Relaxed structures from a DFT study of these cases:
- interstitial O in Al3Sc (Pm-3m)
- a neutral Al vacancy in Al3Sc (Pm-3m)
- O trapped at a vacancy of Al in Al3Sc (Pm-3m)
- a neutral Sc vacancy in Al3Sc (Pm-3m)
- O trapped at a vacancy of Sc in Al3Sc (Pm-3m)
- O migration by the interstitial mechanism in Al3Sc (Pm-3m)

They can include metastable forms, forms that only their symmetry keeps from distorting, and reference structures, such as a clean host or a free molecule. Many lattices were held, and may come from another functional. Learned potentials proposed many of the starting structures, and made any amorphous part.

A supercell (81 Al, 1 O and 27 Sc atoms), relaxed in r2SCAN:
109
Lattice="12.2605 0 0 0 12.2605 0 0 0 12.2605" pbc="T T T"
Sc 4.087 0.002 0.001
Al 6.133 2.042 0.006
Sc 0.002 4.087 0.001
Sc 4.079 4.079 0.009
Al 2.042 6.133 0.006
Al 6.126 6.126 0.011
Sc 8.173 8.173 0
Al 6.153 0 2.037
Al 10.231 0.009 2.026
Al 8.189 2.046 2.042
Al 12.146 2.086 2.001
Al 6.133 4.082 2.046
Al 10.208 4.114 2.045
Al 4.082 6.133 2.046
Al 8.169 6.133 2.041
Al 0 6.153 2.037
Al 2.045 8.189 2.042
Al 6.133 8.169 2.041
Al 10.214 8.175 2.039
Al 0.009 10.232 2.026
Al 4.114 10.208 2.045
Al 8.175 10.214 2.039
Al 2.086 12.147 2.002
Al 4.117 2.037 2.051
Al 2.037 4.117 2.051
O 1.181 1.182 2.907
Al 6.153 2.051 4.088
Al 10.232 2.062 4.079
Sc 4.087 4.087 4.085
Sc 8.178 4.095 4.091
Sc 12.239 4.173 4.111
Al 6.133 6.133 4.088
Al 10.212 6.148 4.094
Al 2.051 6.153 4.088
Sc 4.095 8.178 4.091
Sc 8.172 8.172 4.085
Sc 12.259 8.187 4.089
Al 2.062 10.232 4.079
Al 6.148 10.212 4.094
Al 10.201 10.201 4.098
Sc 4.173 12.239 4.111
Sc 12.207 12.208 4.14
Sc 8.187 12.259 4.089
Al 2.087 2.087 4.203
Al 2.062 0.009 6.117
Al 4.115 2.044 6.141
Al 8.176 2.049 6.134
Al 0.009 2.062 6.117
Al 2.044 4.114 6.141
Al 6.13 4.09 6.134
Al 10.211 4.099 6.138
Al 4.09 6.13 6.134
Al 8.173 6.135 6.136
Al 12.254 6.149 6.137
Al 2.049 8.176 6.134
Al 6.135 8.173 6.136
Al 10.209 8.174 6.139
Al 4.099 10.211 6.138
Al 8.174 10.21 6.139
Al 12.251 10.201 6.147
Al 6.149 12.254 6.137
Al 10.201 12.251 6.147
Sc 8.172 0.002 8.177
Al 2.046 2.046 8.16
Al 6.133 2.046 8.18
Al 10.214 2.048 8.173
Sc 4.09 4.09 8.179
Sc 8.173 4.088 8.176
Sc 12.257 4.095 8.171
Al 2.046 6.133 8.18
Al 6.127 6.127 8.175
Al 10.212 6.135 8.175
Sc 0.002 8.172 8.177
Sc 4.088 8.173 8.176
Sc 8.166 8.166 8.183
Al 2.048 10.214 8.173
Al 6.135 10.212 8.175
Al 10.209 10.21 8.174
Sc 4.095 12.257 8.171
Sc 12.259 12.259 8.162
Al 2.051 0 10.195
Al 6.133 -0.001 10.216
Al 4.082 2.042 10.216
Al 8.169 2.046 10.216
Al 0 2.051 10.195
Al 2.042 4.082 10.216
Al 6.126 4.078 10.222
Al 10.214 4.09 10.218
Al -0.001 6.133 10.216
Al 4.077 6.126 10.222
Al 8.173 6.127 10.222
Al 2.046 8.169 10.216
Al 6.127 8.173 10.222
Al 10.212 8.173 10.214
Al 4.09 10.214 10.218
Al 8.173 10.212 10.214
Al 12.254 10.212 10.2
Al 10.212 12.254 10.2
Al 2.036 2.037 12.231
Al 10.207 2.043 12.234
Al 2.043 10.208 12.234
Al 10.211 10.211 12.249
Sc 12.238 12.238 12.175
Sc 8.17 4.09 12.258
Al 10.214 6.13 12.258
Sc 4.09 8.17 12.258
Sc 12.257 8.178 12.254
Al 6.13 10.215 12.258
Sc 8.178 12.257 12.254

A supercell (80 Al, 1 O and 27 Sc atoms), relaxed in r2SCAN:
108
Lattice="12.2605 0 0 0 12.2605 0 0 0 12.2605" pbc="T T T"
Sc 4.091 0 0
Sc 12.256 0.001 0
Al 6.133 2.033 0
Al 10.215 2.033 0
Sc 4.212 4.104 0
Sc 8.174 4.08 0
Sc 12.138 4.104 0
Al 2.044 6.178 0
Al 6.164 6.152 0
Al 10.185 6.151 0
Sc 0.001 8.18 0
Sc 4.086 8.18 0
Sc 8.174 8.188 0
Al 6.134 10.219 0
Al 10.214 10.22 0
Al 2.044 10.252 0
Sc 8.174 12.257 0
Al 2.044 0.051 2.032
Al 4.095 2.032 2.028
Al 12.253 2.032 2.028
Al 2.044 3.977 1.964
Al 4.095 6.139 2.047
Al 8.174 6.134 2.049
Al 12.254 6.138 2.046
Al 6.13 8.177 2.045
Al 10.218 8.177 2.045
Al 0.003 10.225 2.042
Al 4.085 10.225 2.042
Al 8.174 10.22 2.047
Al 6.13 12.256 2.044
Al 10.217 12.256 2.044
Al 8.174 2.04 2.051
Al 6.16 4.091 2.058
Al 10.189 4.091 2.057
Al 2.044 8.177 2.053
Sc 0.002 0.001 4.087
Sc 4.085 0.001 4.087
Sc 8.174 -0.001 4.092
Al 2.044 2.025 4.107
Al 6.122 2.045 4.076
Al 10.226 2.045 4.076
Sc 0.014 4.081 4.062
Sc 4.072 4.082 4.062
Sc 8.174 4.086 4.102
Al 2.044 6.133 4.063
Al 6.126 6.125 4.088
Al 10.222 6.124 4.088
Sc 0.001 8.172 4.086
Sc 4.086 8.172 4.086
Sc 8.174 8.174 4.092
Al 2.043 10.227 4.072
Al 6.128 10.218 4.086
Al 10.22 10.218 4.086
Al 2.043 0 6.13
Al 6.122 0.004 6.13
Al 10.225 0.004 6.13
Al 0.006 2.047 6.13
Al 4.081 2.047 6.13
Al 8.174 2.039 6.13
Al 2.044 4.086 6.131
Al 6.117 4.081 6.13
Al 10.23 4.081 6.13
Al 0.009 6.121 6.13
Al 4.079 6.122 6.13
Al 8.174 6.13 6.13
Al 2.043 8.16 6.13
Al 6.126 8.171 6.13
Al 10.222 8.171 6.13
Al 0.007 10.219 6.13
Al 4.08 10.219 6.13
Al 8.174 10.216 6.13
Sc 0.001 0.001 8.174
Sc 4.085 0.001 8.174
Sc 8.174 -0.001 8.168
Al 2.044 2.025 8.154
Al 6.122 2.045 8.185
Al 10.226 2.045 8.185
Sc 0.014 4.081 8.199
Sc 4.072 4.082 8.199
Sc 8.174 4.086 8.158
Al 2.044 6.132 8.198
Al 6.126 6.125 8.173
Al 10.222 6.125 8.173
Sc 0.001 8.172 8.174
Sc 4.086 8.172 8.174
Sc 8.174 8.174 8.169
Al 2.043 10.227 8.188
Al 6.128 10.218 8.175
Al 10.22 10.218 8.175
Al 2.044 0.051 10.229
Al 4.096 2.032 10.233
Al 8.174 2.04 10.209
Al 12.253 2.032 10.232
Al 6.16 4.091 10.203
Al 10.188 4.091 10.204
Al 4.095 6.139 10.214
Al 8.174 6.134 10.212
Al 12.253 6.139 10.214
Al 2.044 8.177 10.207
Al 6.13 8.177 10.216
Al 10.218 8.177 10.216
Al 0.003 10.224 10.218
Al 4.084 10.225 10.218
Al 8.174 10.22 10.213
Al 6.13 12.256 10.217
Al 10.217 12.256 10.217
Al 2.044 3.978 10.297
O 2.046 4.26 12.255

A supercell (80 Al, 1 O and 27 Sc atoms), relaxed in r2SCAN:
108
Lattice="12.2605 0 0 0 12.2605 0 0 0 12.2605" pbc="T T T"
Sc 4.088 0.003 0.004
Sc 8.174 0 0.001
Sc 12.258 0.003 0.004
Sc 4.133 4.091 0
Sc 8.174 4.078 0
Sc 12.215 4.091 -0.001
Sc 0.002 8.174 0.002
Sc 4.084 8.174 0.002
Sc 8.174 8.179 -0.001
Al 6.132 10.216 0.005
Al 10.215 10.216 0.005
Al 2.043 10.251 0.004
O 2.044 4.384 0.383
Al 2.043 0.057 2.04
Al 8.174 2.037 2.044
Al 6.147 4.086 2.042
Al 10.2 4.086 2.042
Al 8.174 6.132 2.043
Al 6.134 8.181 2.049
Al 10.213 8.181 2.049
Al 0.005 10.221 2.045
Al 4.081 10.221 2.045
Al 8.173 10.219 2.047
Al 6.13 12.252 2.046
Al 10.217 12.252 2.046
Al 4.102 2.021 2.053
Al 12.244 2.021 2.053
Al 2.043 3.973 2.148
Al 4.151 6.16 2.076
Al 12.197 6.159 2.076
Al 2.043 8.143 2.05
Al 2.043 2.006 4.125
Al 6.128 2.035 4.073
Al 10.219 2.035 4.073
Sc 4.098 4.08 4.079
Sc 8.174 4.082 4.091
Sc 12.249 4.08 4.078
Al 2.043 6.13 4.051
Al 6.136 6.133 4.088
Al 10.211 6.133 4.088
Sc -0.001 8.185 4.099
Sc 4.087 8.185 4.1
Sc 8.174 8.175 4.093
Al 2.043 10.224 4.079
Al 6.132 10.217 4.09
Al 10.215 10.217 4.09
Sc 4.089 12.248 4.096
Sc 12.258 12.248 4.096
Sc 8.174 12.256 4.091
Al 6.126 0 6.137
Al 10.22 0 6.137
Al 4.088 2.036 6.126
Al 8.174 2.035 6.131
Al 12.259 2.036 6.125
Al 2.043 4.085 6.102
Al 6.132 4.08 6.12
Al 10.215 4.08 6.12
Al 0.007 6.129 6.12
Al 4.08 6.129 6.12
Al 8.174 6.131 6.131
Al 2.043 8.171 6.135
Al 6.13 8.174 6.134
Al 10.217 8.174 6.134
Al 0.001 10.219 6.141
Al 4.085 10.219 6.141
Al 8.174 10.215 6.136
Al 2.043 12.249 6.138
Al 2.043 2.036 8.127
Sc 4.096 4.082 8.143
Sc 12.251 4.082 8.143
Sc 0 0.004 8.18
Sc 4.086 0.004 8.181
Al 6.127 2.041 8.186
Al 10.22 2.041 8.186
Sc 8.174 4.085 8.161
Al 2.043 6.127 8.157
Al 6.13 6.125 8.172
Al 10.217 6.125 8.171
Sc 4.09 8.169 8.175
Sc 8.174 8.172 8.178
Sc 12.257 8.168 8.175
Al 2.043 10.226 8.195
Al 6.127 10.218 8.182
Al 10.22 10.219 8.181
Sc 8.174 12.257 8.178
Al 2.043 4.055 10.104
Al 2.043 0.042 10.232
Al 6.126 0 10.222
Al 10.221 0 10.223
Al 8.173 2.044 10.213
Al 0.021 2.053 10.23
Al 4.066 2.053 10.23
Al 6.14 4.086 10.203
Al 10.207 4.085 10.203
Al 0.018 6.115 10.212
Al 4.068 6.115 10.212
Al 8.174 6.126 10.215
Al 2.043 8.189 10.203
Al 6.126 8.17 10.22
Al 10.221 8.17 10.22
Al 0.002 10.223 10.222
Al 4.084 10.223 10.222
Al 8.174 10.219 10.222
Al 2.043 6.184 12.19
Al 6.117 2.04 12.253
Al 10.23 2.04 12.253
Al 6.148 6.135 12.255
Al 10.199 6.135 12.255

A supercell (80 Al, 1 O and 27 Sc atoms), relaxed in r2SCAN:
108
Lattice="12.2605 0 0 0 12.2605 0 0 0 12.2605" pbc="T T T"
Sc 4.095 4.096 0.004
Al 6.134 6.135 0.001
Sc 8.174 8.175 0.001
Al 10.217 10.218 0.002
O 1.223 1.224 1.089
Al 6.143 0 2.044
Al 8.182 2.045 2.043
Al 4.101 2.064 2.046
Al 2.063 4.102 2.046
Al 6.133 4.089 2.047
Al 10.219 4.097 2.033
Al -0.001 6.143 2.044
Al 4.088 6.133 2.047
Al 8.172 6.133 2.046
Al 2.045 8.183 2.043
Al 6.133 8.173 2.046
Al 10.218 8.176 2.046
Al 4.096 10.219 2.033
Al 8.176 10.218 2.046
Al 10.241 0.015 2.051
Al 12.234 2.06 2.062
Al 0.015 10.241 2.051
Al 2.059 12.235 2.062
Sc 4.08 0.007 4.074
Al 2.042 2.043 4.125
Al 6.13 2.046 4.07
Al 10.217 2.039 4.098
Sc 0.006 4.081 4.074
Sc 4.087 4.088 4.093
Sc 8.178 4.087 4.087
Al 2.045 6.13 4.07
Al 6.13 6.131 4.081
Al 10.219 6.129 4.085
Sc 4.087 8.178 4.087
Sc 8.177 8.178 4.084
Sc 12.258 8.179 4.093
Al 2.039 10.218 4.098
Al 6.129 10.22 4.085
Al 10.214 10.214 4.092
Sc 8.178 12.258 4.093
Sc 12.241 12.241 4.167
Al 2.05 0 6.145
Al 6.126 0.004 6.128
Al 4.084 2.042 6.13
Al 8.168 2.047 6.131
Al 0 2.051 6.145
Al 2.041 4.085 6.129
Al 6.125 4.079 6.129
Al 10.219 4.086 6.129
Al 0.003 6.127 6.128
Al 4.079 6.126 6.129
Al 8.174 6.128 6.126
Al 2.046 8.169 6.131
Al 6.128 8.174 6.126
Al 10.213 8.174 6.131
Al 4.085 10.219 6.129
Al 8.174 10.214 6.131
Al 12.257 10.214 6.148
Al 10.214 12.257 6.148
Sc 8.165 0.001 8.169
Al 2.043 2.044 8.158
Al 6.119 2.045 8.186
Al 10.219 2.048 8.191
Sc 4.082 4.083 8.173
Sc 8.167 4.086 8.172
Sc 12.258 4.094 8.167
Al 2.045 6.119 8.186
Al 6.124 6.125 8.178
Al 10.213 6.129 8.176
Sc 0.001 8.166 8.169
Sc 4.085 8.167 8.172
Sc 8.172 8.172 8.175
Al 2.048 10.22 8.191
Al 6.128 10.214 8.176
Al 10.214 10.214 8.179
Sc 4.093 12.259 8.167
Sc 12.258 12.258 8.183
Al 2.062 0.005 10.208
Al 4.05 2.039 10.238
Al 8.173 2.047 10.215
Al 0.004 2.063 10.208
Al 2.038 4.051 10.238
Al 6.122 4.089 10.218
Al 10.212 4.099 10.211
Al 4.088 6.123 10.218
Al 8.169 6.13 10.215
Al 12.258 6.13 10.215
Al 2.047 8.174 10.215
Al 6.13 8.17 10.215
Al 10.218 8.174 10.215
Al 4.099 10.213 10.211
Al 8.174 10.218 10.215
Al 12.254 10.202 10.205
Al 6.13 12.259 10.216
Al 10.201 12.254 10.205
Sc 0.012 0.013 12.229
Sc 12.245 4.132 12.25
Sc 4.131 12.246 12.25
Sc 8.174 0.006 12.259
Al 6.109 2.05 12.257
Al 10.239 2.062 12.257
Sc 8.169 4.088 12.258
Al 2.049 6.109 12.257
Al 10.211 6.14 12.253
Sc 0.005 8.175 12.259
Sc 4.088 8.17 12.258
Al 2.061 10.239 12.257
Al 6.14 10.212 12.253

A supercell (81 Al, 1 O and 26 Sc atoms), relaxed in r2SCAN:
108
Lattice="12.2605 0 0 0 12.2605 0 0 0 12.2605" pbc="T T T"
Sc 8.172 0.003 0.003
Al 10.264 2.027 -0.001
Al 6.148 2.051 0.001
Al 2.052 6.148 0.001
Sc 0.003 8.171 0.003
Sc 8.176 8.176 0.003
Al 2.027 10.264 -0.001
Al 10.285 10.285 0.011
O 1.069 1.068 1.071
Al 4.09 2.027 2.028
Al 8.19 2.037 2.037
Al 12.154 2.02 2.02
Al 2.027 4.09 2.028
Al 6.125 4.078 2.04
Al 10.215 4.098 2.029
Al 4.078 6.125 2.04
Al 8.17 6.133 2.044
Al 2.037 8.19 2.037
Al 6.133 8.17 2.044
Al 10.229 8.188 2.042
Al 4.098 10.215 2.029
Al 8.188 10.229 2.042
Al 12.259 10.264 2.027
Al 2.02 12.154 2.02
Al 10.264 12.259 2.027
Al 6.148 0 2.052
Al 0.001 6.148 2.052
Al 2.027 2.027 4.091
Al 6.125 2.039 4.079
Al 10.215 2.028 4.098
Sc 4.076 4.076 4.077
Sc 8.172 4.079 4.08
Sc 12.258 4.077 4.078
Al 2.039 6.125 4.079
Al 6.126 6.126 4.079
Al 10.214 6.128 4.086
Sc 4.079 8.172 4.08
Sc 8.178 8.178 4.081
Sc 12.256 8.169 4.102
Al 2.028 10.215 4.099
Al 6.128 10.214 4.086
Al 10.216 10.215 4.099
Sc 4.078 12.258 4.078
Sc 8.169 12.256 4.102
Sc 12.238 12.238 4.179
Al 2.052 0 6.149
Al 4.078 2.039 6.126
Al 8.17 2.044 6.134
Al 0.001 2.051 6.149
Al 2.039 4.078 6.126
Al 6.126 4.078 6.127
Al 10.214 4.085 6.129
Al 4.078 6.126 6.127
Al 8.174 6.127 6.127
Al 12.258 6.131 6.132
Al 2.044 8.17 6.134
Al 6.127 8.174 6.127
Al 10.214 8.176 6.137
Al 4.085 10.214 6.129
Al 8.176 10.214 6.137
Al 6.131 12.258 6.132
Al 12.255 10.21 6.154
Al 10.21 12.255 6.154
Sc 0.003 0.003 8.172
Sc 8.176 0.002 8.177
Al 2.037 2.037 8.191
Al 6.133 2.044 8.171
Al 10.229 2.041 8.189
Sc 4.079 4.079 8.173
Sc 8.178 4.08 8.179
Sc 12.256 4.101 8.169
Al 2.044 6.133 8.171
Al 6.127 6.127 8.175
Al 10.214 6.136 8.177
Sc 0.002 8.176 8.177
Sc 4.08 8.178 8.179
Sc 8.183 8.183 8.184
Al 2.041 10.229 8.189
Al 6.137 10.214 8.177
Al 10.23 10.23 8.199
Sc 4.101 12.256 8.17
Al 4.098 2.028 10.216
Al 8.188 2.041 10.23
Al 2.028 4.098 10.216
Al 6.128 4.085 10.215
Al 10.215 4.098 10.216
Al 4.085 6.128 10.215
Al 8.176 6.136 10.214
Al 12.255 6.153 10.211
Al 2.041 8.188 10.23
Al 6.137 8.176 10.214
Al 10.23 8.198 10.23
Al 4.098 10.215 10.216
Al 8.198 10.23 10.23
Al 6.153 12.255 10.211
Al 10.285 0.011 10.286
Al 12.259 2.027 10.265
Al 0.011 10.285 10.286
Al 2.027 12.259 10.265
Al 2.019 2.019 12.156
Sc 12.237 4.179 12.238
Sc 4.179 12.237 12.238
Sc 4.077 4.077 12.259
Sc 8.169 4.101 12.256
Al 6.131 6.131 12.258
Al 10.21 6.153 12.256
Sc 4.101 8.169 12.256
Al 6.153 10.21 12.256

A supercell (81 Al, 1 O and 26 Sc atoms), relaxed in r2SCAN:
108
Lattice="12.2605 0 0 0 12.2605 0 0 0 12.2605" pbc="T T T"
Sc 4.101 0.003 0
Sc 8.154 0.008 0.003
Al 6.129 2.05 0
Al 10.279 1.984 0
Sc 4.086 4.095 0.002
Al 6.145 6.119 0.01
Al 10.204 6.114 0.005
Sc 4.166 8.15 0.027
Sc 8.177 8.165 0.004
Al 6.149 10.219 0.001
Al 10.251 10.282 0.004
Sc 12.206 8.139 0.053
Al 2.119 10.28 0.167
Al 1.983 0.013 2
Al 10.263 0.01 1.997
Al -0.001 1.984 1.98
Al 4.077 2.033 2.035
Al 8.185 2.032 2.035
Al 2.033 4.075 2.03
Al 6.132 4.08 2.044
Al 10.23 4.067 2.029
Al 8.178 6.119 2.049
Al 2.05 8.187 2.032
Al 8.184 10.231 2.037
Al 12.256 10.282 2.009
Al 6.131 0.004 2.052
Al 4.09 6.124 2.051
Al 12.254 6.114 2.056
Al 6.147 8.168 2.054
Al 10.203 8.163 2.056
Al 4.13 10.22 2.061
Sc 4.088 0.006 4.093
Sc 8.171 0.003 4.089
Sc 12.256 0.008 4.106
Al 2.034 2.034 4.081
Al 6.128 2.042 4.082
Al 10.224 2.032 4.074
Sc 0 4.08 4.085
Sc 4.075 4.076 4.076
Sc 8.182 4.069 4.077
Al 2.044 6.124 4.086
Al 6.132 6.121 4.089
Al 10.21 6.119 4.082
Sc 4.087 8.172 4.086
Sc 8.176 8.18 4.084
Sc 12.256 8.165 4.083
Al 2.034 10.226 4.069
Al 6.133 10.22 4.096
Al 10.223 10.231 4.076
Al 10.207 0.004 6.128
Al -0.001 2.05 6.13
Al 4.077 2.046 6.133
Al 8.178 2.042 6.132
Al 2.044 4.085 6.13
Al 6.125 4.085 6.134
Al 10.215 4.08 6.128
Al 4.088 6.125 6.132
Al 8.171 6.121 6.128
Al 12.25 6.119 6.114
Al 2.048 8.175 6.116
Al 6.129 8.171 6.13
Al 10.205 8.168 6.112
Al 4.079 10.215 6.129
Al 8.164 10.22 6.127
Al 12.259 10.22 6.11
Al 2.045 12.255 6.129
Al 6.127 12.257 6.132
Sc 12.232 8.15 8.093
Al 10.199 10.22 8.129
Sc -0.001 0.002 8.159
Sc 8.166 0.006 8.171
Al 2.038 2.042 8.182
Al 6.127 2.046 8.183
Al 10.224 2.033 8.183
Sc 4.078 4.083 8.181
Sc 8.184 4.076 8.185
Sc 12.257 4.095 8.173
Al 2.042 6.131 8.163
Al 6.127 6.125 8.171
Al 10.209 6.124 8.17
Sc 4.074 8.188 8.186
Sc 8.174 8.172 8.173
Al 2.025 10.225 8.164
Al 6.13 10.215 8.181
Sc 4.089 12.257 8.17
Al 12.093 10.279 10.141
Al 2.031 0.06 10.229
Al 4.077 2.042 10.221
Al 8.179 2.034 10.225
Al 2.034 4.09 10.226
Al 6.13 4.085 10.216
Al 10.229 4.075 10.227
Al 4.097 6.131 10.217
Al 8.173 6.124 10.215
Al 0.013 6.158 10.206
Al 2.041 8.166 10.218
Al 6.144 8.175 10.212
Al 10.227 8.187 10.21
Al 4.096 10.225 10.235
Al 8.19 10.226 10.226
Al 6.13 12.255 10.214
Al 10.26 0.013 10.277
Al 0.001 2 10.267
O 1.121 9.506 11.14
Al 2.054 6.158 12.247
Al 1.992 2 12.258
Sc 0.003 4.108 12.257
Sc 8.175 4.08 12.259
